Relaxed structures from a DFT study of C on Si's site at the Frank partial of interstitial type in Si (Fd-3m)

They can include metastable forms and reference structures, such as a clean host or a free molecule. Learned potentials proposed many of the starting structures, and made any amorphous part.

The defect in the dipole's cell (CSi623, charge -2), relaxed in r2SCAN:
624
Lattice="20.0514 -20.3168 -0.0005 20.2121 20.3168 -0.0013 0 0 15.3992" pbc="T T T"
Si 25.353 -12.387 0.02
Si 18.628 -9.764 0.019
Si 14.094 -9.154 0.004
Si 20.881 -9.015 0.04
Si 14.128 -6.761 0.043
Si 32.293 -3.818 0.009
Si 32.728 -1.528 0.025
Si 25.564 6.767 0.042
Si 18.805 9.029 0.039
Si 25.597 9.159 0.002
Si 21.058 9.769 0.017
Si 14.342 12.402 0.015
Si 16.611 12.995 0.003
Si 25.373 -10.041 0.058
Si 27.661 -9.506 0.103
Si 27.667 -7.119 0.119
Si 20.914 -6.662 0.08
Si 29.936 -6.529 0.128
Si 23.195 -5.974 0.1
Si 16.36 -5.891 0.067
Si 23.242 -3.598 0.14
Si 16.383 -3.511 0.119
Si 11.807 -2.804 0.12
Si 18.659 -2.735 0.129
Si 21.036 2.748 0.129
Si 27.891 2.808 0.122
Si 23.312 3.522 0.118
Si 16.454 3.612 0.14
Si 23.332 5.901 0.067
Si 16.498 5.988 0.099
Si 9.775 6.566 0.132
Si 18.778 6.676 0.079
Si 12.039 7.151 0.12
Si 12.039 9.534 0.103
Si 14.326 10.06 0.055
Si 29.971 -4.124 0.176
Si 25.529 -2.889 0.167
Si 18.713 -0.363 0.193
Si 20.986 0.376 0.192
Si 14.168 2.903 0.169
Si 9.755 4.168 0.177
Si 25.533 -0.471 0.277
Si 14.18 0.484 0.282
Si 11.922 -0.291 0.425
Si 27.8 0.299 0.428
Si 8.297 -1.345 1.47
Si 31.426 1.349 1.482
Si 6.008 -1.141 1.595
Si 33.678 0.851 1.61
Si 19.743 -19.145 1.748
Si 35.488 -1.779 1.719
C 33.716 -1.061 1.657
Si 5.952 1.121 1.654
Si 3.842 1.954 1.737
Si 37.806 1.976 1.731
Si 22.081 18.342 1.727
Si 19.935 19.161 1.746
Si 17.55 -16 1.835
Si 6.406 -4.78 1.837
Si 8.522 -3.641 1.839
Si 31.192 3.642 1.841
Si 33.283 4.789 1.839
Si 22.141 16 1.832
Si 24.111 -16.062 1.868
Si 19.745 -15.204 1.853
Si 13.052 -13.201 1.869
Si 26.438 -13.25 1.944
Si 19.738 -12.873 1.897
Si 15.236 -12.228 1.888
Si 21.976 -12.144 1.919
Si 15.25 -9.867 1.926
Si 10.798 -9.572 1.892
Si 17.482 -9.017 1.947
Si 10.871 -7.199 1.887
Si 33.341 -4.773 1.888
Si 35.583 -4.128 1.854
Si 6.357 4.74 1.897
Si 28.823 7.198 1.888
Si 22.208 9.026 1.945
Si 28.897 9.57 1.891
Si 24.441 9.873 1.924
Si 17.71 12.167 1.917
Si 24.453 12.233 1.885
Si 19.95 12.883 1.895
Si 13.257 13.232 1.944
Si 26.64 13.208 1.865
Si 19.943 15.214 1.85
Si 28.739 -10.433 2.031
Si 22.002 -9.808 1.961
Si 24.28 -9.179 1.985
Si 31.002 -7.482 2.039
Si 24.308 -6.816 2.021
Si 17.509 -6.653 1.988
Si 26.591 -6.193 2.047
Si 12.975 -6.015 1.971
Si 19.772 -5.883 2.007
Si 12.978 -3.584 2.035
Si 19.81 -3.518 2.049
Si 24.464 2.735 2.05
Si 19.885 3.532 2.05
Si 26.717 3.59 2.034
Si 19.92 5.897 2.007
Si 26.717 6.021 1.971
Si 13.108 6.215 2.048
Si 22.184 6.663 1.988
Si 15.39 6.834 2.021
Si 8.69 7.503 2.041
Si 15.414 9.197 1.984
Si 17.689 9.829 1.96
Si 10.953 10.454 2.031
Si 26.628 -3.789 2.082
Si 28.906 -3.133 2.129
Si 22.097 -2.791 2.067
Si 15.231 -2.724 2.051
Si 22.128 -0.416 2.123
Si 17.574 0.429 2.126
Si 17.599 2.805 2.068
Si 10.791 3.158 2.137
Si 13.07 3.807 2.084
Si 15.31 -0.331 2.18
Si 24.395 0.342 2.174
Si 28.84 -0.705 2.432
Si 10.88 0.719 2.426
Si 32.717 -1.511 3.278
Si 8.827 -0.073 3.331
Si 30.916 0.042 3.317
Si 5.032 -1.936 3.544
Si 34.63 1.865 3.504
Si 2.874 -1.165 3.642
Si 36.748 -1.139 3.599
Si 36.805 1.17 3.65
Si 7.154 1.593 3.573
Si 18.854 18.356 3.631
Si 20.756 -18.343 3.678
Si 2.841 1.151 3.661
Si 34.479 4.169 3.727
Si 20.823 -15.999 3.774
Si 23.042 -15.26 3.796
Si 16.432 -15.25 3.76
Si 16.397 -12.92 3.807
Si 23.073 -12.944 3.841
Si 18.616 -12.108 3.825
Si 11.943 -10.232 3.819
Si 9.72 -6.545 3.802
Si 5.2 -4.226 3.752
Si 9.748 -4.157 3.788
Si 32.302 -3.782 3.751
Si 7.442 3.88 3.818
Si 29.95 4.15 3.785
Si 29.974 6.539 3.8
Si 32.093 7.721 3.797
Si 27.75 10.231 3.816
Si 21.065 12.11 3.824
Si 27.811 12.595 3.795
Si 23.283 12.91 3.806
Si 16.61 12.998 3.823
Si 23.24 15.234 3.762
Si 16.625 15.323 3.765
Si 18.855 16.016 3.762
Si 25.355 -12.384 3.87
Si 25.377 -10.037 3.908
Si 18.628 -9.763 3.867
Si 14.094 -9.154 3.853
Si 20.881 -9.014 3.888
Si 14.129 -6.761 3.893
Si 20.914 -6.662 3.928
Si 23.195 -5.973 3.949
Si 16.361 -5.89 3.917
Si 23.332 5.901 3.917
Si 16.499 5.987 3.95
Si 18.778 6.675 3.929
Si 25.564 6.766 3.892
Si 18.806 9.028 3.887
Si 25.597 9.159 3.853
Si 21.058 9.768 3.867
Si 14.326 10.059 3.91
Si 14.343 12.4 3.872
Si 27.665 -9.499 3.951
Si 27.675 -7.11 3.968
Si 29.946 -6.513 3.979
Si 29.982 -4.1 4.013
Si 23.242 -3.598 3.989
Si 16.383 -3.511 3.969
Si 25.529 -2.889 4.016
Si 11.807 -2.804 3.97
Si 18.659 -2.735 3.979
Si 18.714 -0.363 4.043
Si 20.988 0.376 4.041
Si 21.037 2.748 3.979
Si 27.888 2.811 3.969
Si 14.168 2.903 4.019
Si 23.312 3.521 3.968
Si 16.454 3.612 3.991
Si 9.755 4.168 4.027
Si 9.775 6.566 3.982
Si 12.039 7.151 3.969
Si 12.039 9.534 3.951
Si 25.524 -0.471 4.127
Si 14.18 0.483 4.133
Si 11.922 -0.291 4.276
Si 27.781 0.305 4.276
Si 8.299 -1.345 5.32
Si 31.407 1.32 5.318
Si 6.011 -1.141 5.445
Si 33.733 -1.128 5.395
Si 33.692 1.131 5.449
Si 5.952 1.122 5.503
Si 19.736 -19.149 5.594
Si 35.847 -1.926 5.581
Si 3.843 1.953 5.585
Si 37.805 1.986 5.583
Si 22.047 18.347 5.561
Si 19.886 19.154 5.565
Si 24.112 -16.062 5.717
Si 17.541 -15.991 5.683
Si 19.739 -15.202 5.701
Si 13.057 -13.226 5.71
Si 19.737 -12.871 5.746
Si 15.235 -12.232 5.735
Si 10.797 -9.571 5.742
Si 10.871 -7.199 5.737
Si 6.406 -4.78 5.687
Si 33.339 -4.69 5.711
Si 35.637 -4.227 5.716
Si 8.522 -3.642 5.69
Si 31.172 3.621 5.682
Si 6.357 4.741 5.746
Si 33.29 4.755 5.672
Si 28.825 7.195 5.736
Si 28.897 9.568 5.74
Si 24.453 12.233 5.735
Si 19.947 12.887 5.741
Si 26.64 13.208 5.716
Si 19.938 15.219 5.694
Si 22.136 16.005 5.677
Si 26.438 -13.249 5.794
Si 21.975 -12.144 5.768
Si 15.25 -9.87 5.774
Si 22.001 -9.808 5.81
Si 24.279 -9.18 5.835
Si 17.481 -9.018 5.796
Si 17.509 -6.654 5.837
Si 12.975 -6.016 5.821
Si 26.718 6.021 5.821
Si 22.184 6.663 5.838
Si 22.208 9.026 5.795
Si 15.414 9.196 5.836
Si 17.687 9.836 5.803
Si 24.441 9.873 5.775
Si 17.705 12.177 5.753
Si 13.257 13.292 5.779
Si 28.742 -10.43 5.879
Si 31.009 -7.474 5.887
Si 24.307 -6.817 5.87
Si 26.589 -6.194 5.895
Si 19.772 -5.883 5.857
Si 26.632 -3.789 5.929
Si 12.978 -3.584 5.885
Si 19.81 -3.519 5.899
Si 22.098 -2.791 5.917
Si 15.231 -2.724 5.901
Si 24.465 2.735 5.9
Si 17.599 2.805 5.919
Si 19.886 3.532 5.9
Si 26.719 3.591 5.886
Si 13.069 3.807 5.934
Si 19.921 5.896 5.857
Si 13.108 6.215 5.897
Si 15.39 6.833 5.872
Si 8.691 7.505 5.89
Si 10.957 10.46 5.879
Si 28.911 -3.133 5.978
Si 22.127 -0.415 5.974
Si 15.312 -0.331 6.029
Si 24.392 0.343 6.027
Si 17.576 0.429 5.976
Si 10.79 3.158 5.988
Si 28.815 -0.702 6.278
Si 10.877 0.718 6.277
Si 8.823 -0.074 7.183
Si 30.866 0.075 7.191
Si 5.019 -1.935 7.385
Si 32.54 -1.588 7.367
Si 7.151 1.593 7.423
Si 34.65 1.929 7.402
Si 20.754 -18.348 7.524
Si 2.858 -1.166 7.479
Si 36.835 -1.135 7.513
Si 2.84 1.149 7.508
Si 36.807 1.176 7.5
Si 18.918 18.357 7.524
Si 20.817 -16.003 7.621
Si 23.036 -15.265 7.644
Si 16.442 -15.228 7.615
Si 5.197 -4.224 7.6
Si 9.748 -4.158 7.639
Si 29.95 4.147 7.634
Si 34.486 4.221 7.601
Si 29.977 6.535 7.648
Si 32.099 7.71 7.64
Si 27.811 12.593 7.646
Si 23.238 15.237 7.609
Si 16.651 15.279 7.641
Si 18.867 16.014 7.62
Si 23.067 -12.95 7.69
Si 16.404 -12.904 7.657
Si 25.349 -12.392 7.719
Si 18.622 -12.1 7.675
Si 11.946 -10.24 7.664
Si 18.632 -9.758 7.717
Si 14.095 -9.156 7.702
Si 20.884 -9.011 7.738
Si 14.129 -6.762 7.742
Si 9.721 -6.546 7.653
Si 32.249 -3.867 7.651
Si 7.44 3.88 7.668
Si 25.566 6.766 7.744
Si 18.804 9.032 7.733
Si 25.597 9.159 7.703
Si 21.057 9.77 7.715
Si 27.752 10.229 7.667
Si 21.062 12.112 7.671
Si 14.338 12.42 7.71
Si 23.28 12.913 7.654
Si 16.621 12.967 7.687
Si 25.367 -10.048 7.757
Si 27.653 -9.516 7.801
Si 27.654 -7.134 7.817
Si 20.915 -6.66 7.778
Si 29.918 -6.547 7.827
Si 23.196 -5.973 7.799
Si 16.361 -5.891 7.767
Si 23.244 -3.598 7.839
Si 16.384 -3.511 7.818
Si 11.807 -2.805 7.82
Si 18.66 -2.735 7.829
Si 21.037 2.749 7.83
Si 27.887 2.808 7.822
Si 23.314 3.521 7.819
Si 16.454 3.613 7.841
Si 23.333 5.901 7.768
Si 16.498 5.989 7.801
Si 9.774 6.567 7.83
Si 18.777 6.679 7.776
Si 12.039 7.152 7.818
Si 12.039 9.536 7.8
Si 14.323 10.073 7.753
Si 29.938 -4.151 7.869
Si 25.531 -2.889 7.866
Si 18.715 -0.363 7.893
Si 20.989 0.377 7.893
Si 14.168 2.903 7.869
Si 9.754 4.169 7.877
Si 25.519 -0.472 7.983
Si 14.18 0.483 7.982
Si 11.922 -0.292 8.125
Si 27.776 0.3 8.132
Si 8.281 -1.347 9.169
Si 31.385 1.341 9.188
Si 5.989 -1.141 9.295
Si 33.67 1.135 9.303
Si 19.745 -19.147 9.448
Si 35.831 -1.941 9.433
Si 33.717 -1.125 9.356
Si 5.948 1.122 9.353
Si 3.837 1.95 9.437
Si 37.814 1.988 9.43
Si 22.084 18.346 9.427
Si 19.938 19.158 9.445
Si 17.544 -15.988 9.535
Si 6.403 -4.779 9.536
Si 8.519 -3.641 9.539
Si 31.169 3.638 9.542
Si 33.284 4.777 9.538
Si 19.946 15.216 9.549
Si 22.143 16.003 9.531
Si 24.106 -16.065 9.567
Si 19.742 -15.203 9.552
Si 26.435 -13.252 9.644
Si 13.053 -13.211 9.568
Si 19.738 -12.871 9.597
Si 15.235 -12.227 9.587
Si 21.975 -12.145 9.618
Si 15.25 -9.867 9.625
Si 10.802 -9.581 9.592
Si 17.482 -9.016 9.646
Si 10.873 -7.206 9.586
Si 33.332 -4.723 9.586
Si 35.63 -4.241 9.562
Si 6.353 4.738 9.596
Si 28.83 7.19 9.587
Si 22.207 9.028 9.645
Si 28.899 9.564 9.59
Si 24.44 9.875 9.624
Si 17.712 12.161 9.616
Si 24.45 12.236 9.585
Si 19.95 12.884 9.594
Si 26.637 13.208 9.565
Si 13.254 13.269 9.64
Si 28.737 -10.436 9.729
Si 22 -9.809 9.66
Si 24.277 -9.183 9.685
Si 31.001 -7.485 9.736
Si 24.304 -6.819 9.721
Si 17.509 -6.652 9.688
Si 26.585 -6.201 9.746
Si 12.976 -6.018 9.671
Si 19.773 -5.882 9.707
Si 12.978 -3.586 9.735
Si 19.812 -3.518 9.749
Si 19.885 3.535 9.75
Si 26.721 3.588 9.738
Si 19.919 5.901 9.707
Si 26.72 6.019 9.672
Si 13.107 6.216 9.747
Si 22.184 6.665 9.688
Si 15.387 6.84 9.721
Si 8.689 7.501 9.741
Si 15.411 9.207 9.684
Si 17.69 9.826 9.659
Si 10.953 10.452 9.729
Si 26.626 -3.794 9.782
Si 28.904 -3.149 9.833
Si 22.099 -2.791 9.768
Si 15.231 -2.725 9.75
Si 22.128 -0.415 9.827
Si 17.575 0.428 9.825
Si 24.466 2.734 9.752
Si 17.599 2.805 9.768
Si 10.79 3.158 9.837
Si 13.069 3.808 9.784
Si 15.311 -0.331 9.879
Si 24.394 0.342 9.884
Si 28.821 -0.715 10.131
Si 10.877 0.718 10.124
Si 8.823 -0.074 11.027
Si 30.869 0.072 11.06
Si 34.649 1.93 11.248
Si 5.018 -1.935 11.25
Si 32.54 -1.586 11.335
Si 36.807 1.176 11.339
Si 7.152 1.593 11.272
Si 20.754 -18.348 11.382
Si 2.857 -1.166 11.357
Si 36.837 -1.135 11.35
Si 2.84 1.149 11.364
Si 18.92 18.357 11.376
Si 20.816 -16.003 11.475
Si 23.035 -15.265 11.496
Si 16.442 -15.227 11.466
Si 23.067 -12.951 11.541
Si 16.404 -12.904 11.508
Si 18.622 -12.1 11.526
Si 11.946 -10.241 11.521
Si 9.721 -6.546 11.499
Si 5.198 -4.225 11.453
Si 9.748 -4.158 11.486
Si 32.25 -3.873 11.517
Si 7.441 3.88 11.517
Si 29.951 4.149 11.496
Si 34.486 4.221 11.457
Si 29.977 6.536 11.506
Si 32.1 7.709 11.503
Si 27.752 10.228 11.515
Si 21.063 12.112 11.526
Si 27.81 12.593 11.493
Si 23.281 12.913 11.507
Si 16.62 12.967 11.539
Si 23.239 15.237 11.465
Si 16.65 15.279 11.49
Si 18.867 16.014 11.469
Si 25.348 -12.393 11.57
Si 25.367 -10.049 11.608
Si 18.631 -9.758 11.568
Si 14.095 -9.156 11.555
Si 20.884 -9.011 11.589
Si 14.129 -6.763 11.593
Si 20.915 -6.66 11.629
Si 23.196 -5.973 11.65
Si 16.361 -5.891 11.617
Si 23.332 5.901 11.616
Si 16.498 5.989 11.648
Si 18.777 6.679 11.63
Si 25.565 6.767 11.592
Si 18.804 9.032 11.591
Si 25.597 9.159 11.552
Si 21.057 9.77 11.567
Si 14.322 10.073 11.61
Si 14.337 12.42 11.573
Si 27.652 -9.518 11.652
Si 27.653 -7.136 11.667
Si 29.917 -6.554 11.677
Si 29.938 -4.16 11.722
Si 23.244 -3.597 11.69
Si 16.384 -3.511 11.668
Si 25.531 -2.89 11.719
Si 11.807 -2.805 11.669
Si 18.659 -2.735 11.678
Si 18.713 -0.364 11.743
Si 20.986 0.377 11.743
Si 21.037 2.749 11.678
Si 27.892 2.804 11.674
Si 14.168 2.904 11.718
Si 23.313 3.522 11.668
Si 16.454 3.613 11.689
Si 9.754 4.168 11.726
Si 9.774 6.566 11.681
Si 12.039 7.152 11.669
Si 12.039 9.535 11.651
Si 25.531 -0.472 11.839
Si 14.18 0.484 11.831
Si 11.922 -0.29 11.974
Si 27.799 0.292 11.992
Si 8.299 -1.346 13.017
Si 6.011 -1.141 13.145
Si 31.402 1.324 13.064
Si 5.953 1.121 13.204
Si 33.69 1.136 13.159
Si 19.735 -19.149 13.302
Si 35.849 -1.929 13.28
Si 33.734 -1.12 13.316
Si 3.843 1.953 13.287
Si 37.805 1.988 13.275
Si 22.046 18.348 13.295
Si 19.886 19.155 13.326
Si 24.111 -16.063 13.417
Si 17.54 -15.99 13.387
Si 19.738 -15.203 13.404
Si 13.059 -13.227 13.427
Si 19.737 -12.871 13.447
Si 15.235 -12.232 13.44
Si 10.797 -9.572 13.441
Si 10.871 -7.199 13.435
Si 6.406 -4.78 13.386
Si 35.637 -4.229 13.409
Si 8.522 -3.642 13.388
Si 31.173 3.625 13.4
Si 6.357 4.74 13.446
Si 33.292 4.754 13.405
Si 28.825 7.195 13.438
Si 28.897 9.568 13.441
Si 24.453 12.233 13.434
Si 19.947 12.887 13.447
Si 26.64 13.207 13.414
Si 19.94 15.219 13.403
Si 22.137 16.004 13.384
Si 26.438 -13.25 13.494
Si 21.975 -12.145 13.469
Si 15.25 -9.87 13.477
Si 22 -9.809 13.511
Si 24.278 -9.182 13.535
Si 17.482 -9.018 13.497
Si 17.509 -6.654 13.538
Si 12.975 -6.016 13.521
Si 33.338 -4.696 13.457
Si 26.718 6.019 13.521
Si 22.184 6.663 13.537
Si 22.208 9.026 13.495
Si 15.414 9.197 13.532
Si 17.687 9.836 13.515
Si 24.441 9.873 13.473
Si 17.705 12.177 13.478
Si 13.253 13.288 13.502
Si 28.74 -10.432 13.58
Si 31.005 -7.481 13.588
Si 24.305 -6.819 13.571
Si 26.588 -6.199 13.596
Si 19.772 -5.883 13.557
Si 26.629 -3.793 13.634
Si 12.978 -3.584 13.584
Si 19.81 -3.519 13.599
Si 22.097 -2.791 13.617
Si 15.231 -2.724 13.6
Si 24.466 2.735 13.601
Si 17.598 2.805 13.617
Si 19.885 3.532 13.599
Si 26.72 3.589 13.586
Si 13.07 3.808 13.633
Si 19.92 5.897 13.557
Si 13.108 6.216 13.597
Si 15.39 6.834 13.569
Si 8.691 7.503 13.591
Si 10.956 10.455 13.58
Si 28.912 -3.153 13.685
Si 22.126 -0.415 13.675
Si 15.31 -0.331 13.729
Si 24.392 0.342 13.73
Si 17.574 0.429 13.675
Si 10.791 3.159 13.687
Si 28.869 -0.727 13.998
Si 10.879 0.719 13.975
Si 8.826 -0.073 14.88
Si 30.941 0.035 14.948
Si 5.032 -1.936 15.09
Si 7.154 1.593 15.123
Si 20.756 -18.343 15.227
Si 2.876 -1.165 15.193
Si 2.841 1.151 15.211
Si 36.806 1.174 15.187
Si 34.624 1.857 15.154
Si 20.822 -15.999 15.322
Si 16.429 -15.253 15.323
Si 23.041 -15.261 15.344
Si 5.2 -4.226 15.302
Si 9.748 -4.157 15.337
Si 36.753 -1.135 15.255
Si 29.949 4.151 15.344
Si 34.476 4.165 15.332
Si 32.093 7.72 15.345
Si 27.811 12.595 15.344
Si 23.24 15.234 15.312
Si 18.859 16.014 15.326
Si 18.855 18.357 15.269
Si 16.396 -12.922 15.36
Si 23.071 -12.946 15.39
Si 18.615 -12.109 15.376
Si 11.943 -10.233 15.366
Si 9.72 -6.545 15.351
Si 7.442 3.88 15.367
Si 29.974 6.539 15.355
Si 27.751 10.231 15.366
Si 21.065 12.11 15.373
Si 23.283 12.91 15.355
Si 16.631 15.319 15.361
